Relaxed crystal structures

Ba2SeF2 (I4/mmm), relaxed in r2SCAN+rVV10:
{"group": "I4/mmm", "cell": {"a": 4.185, "c": 13.693}, "sites": [["Ba", "4e", 0, 0, 0.3646], ["F", "4d", 0, 0.5, 0.25], ["Se", "2a", 0, 0, 0]]}

Pb2SeF2 (I4/mmm), relaxed in r2SCAN+rVV10:
{"group": "I4/mmm", "cell": {"a": 3.949, "c": 13.017}, "sites": [["Pb", "4e", 0, 0, 0.3682], ["F", "4d", 0, 0.5, 0.25], ["Se", "2a", 0, 0, 0]]}

Pb2TeF2 (I4/mmm), relaxed in r2SCAN+rVV10:
{"group": "I4/mmm", "cell": {"a": 4.104, "c": 13.205}, "sites": [["Pb", "4e", 0, 0, 0.3617], ["F", "4d", 0, 0.5, 0.25], ["Te", "2a", 0, 0, 0]]}

Pb2SF2 (I4/mmm), relaxed in r2SCAN+rVV10:
{"group": "I4/mmm", "cell": {"a": 3.867, "c": 12.903}, "sites": [["Pb", "4e", 0, 0, 0.3716], ["F", "4d", 0, 0.5, 0.25], ["S", "2a", 0, 0, 0]]}

BaAg2Se2 (I4/mmm), relaxed in r2SCAN+rVV10:
{"group": "I4/mmm", "cell": {"a": 4.162, "c": 14.153}, "sites": [["Se", "4e", 0, 0, 0.3783], ["Ag", "4d", 0, 0.5, 0.25], ["Ba", "2a", 0, 0, 0]]}

Sn2SF2 (I4/mmm), relaxed in r2SCAN+rVV10:
{"group": "I4/mmm", "cell": {"a": 3.808, "c": 12.428}, "sites": [["Sn", "4e", 0, 0, 0.3731], ["F", "4d", 0, 0.5, 0.25], ["S", "2a", 0, 0, 0]]}

Ba2TeCl2 (I4/mmm), relaxed in r2SCAN+rVV10:
{"group": "I4/mmm", "cell": {"a": 4.693, "c": 15.504}, "sites": [["Ba", "4e", 0, 0, 0.3756], ["Cl", "4d", 0, 0.5, 0.25], ["Te", "2a", 0, 0, 0]]}

Tl2CN2 (I4/mmm), relaxed in r2SCAN+rVV10:
{"group": "I4/mmm", "cell": {"a": 5.532, "c": 6.535}, "sites": [["N", "4e", 0, 0, 0.1886], ["Tl", "4d", 0, 0.5, 0.25], ["C", "2a", 0, 0, 0]]}

Ba2H2Te (I4/mmm), relaxed in r2SCAN+rVV10:
{"group": "I4/mmm", "cell": {"a": 4.385, "c": 13.753}, "sites": [["Ba", "4e", 0, 0, 0.3586], ["H", "4d", 0, 0.5, 0.25], ["Te", "2a", 0, 0, 0]]}
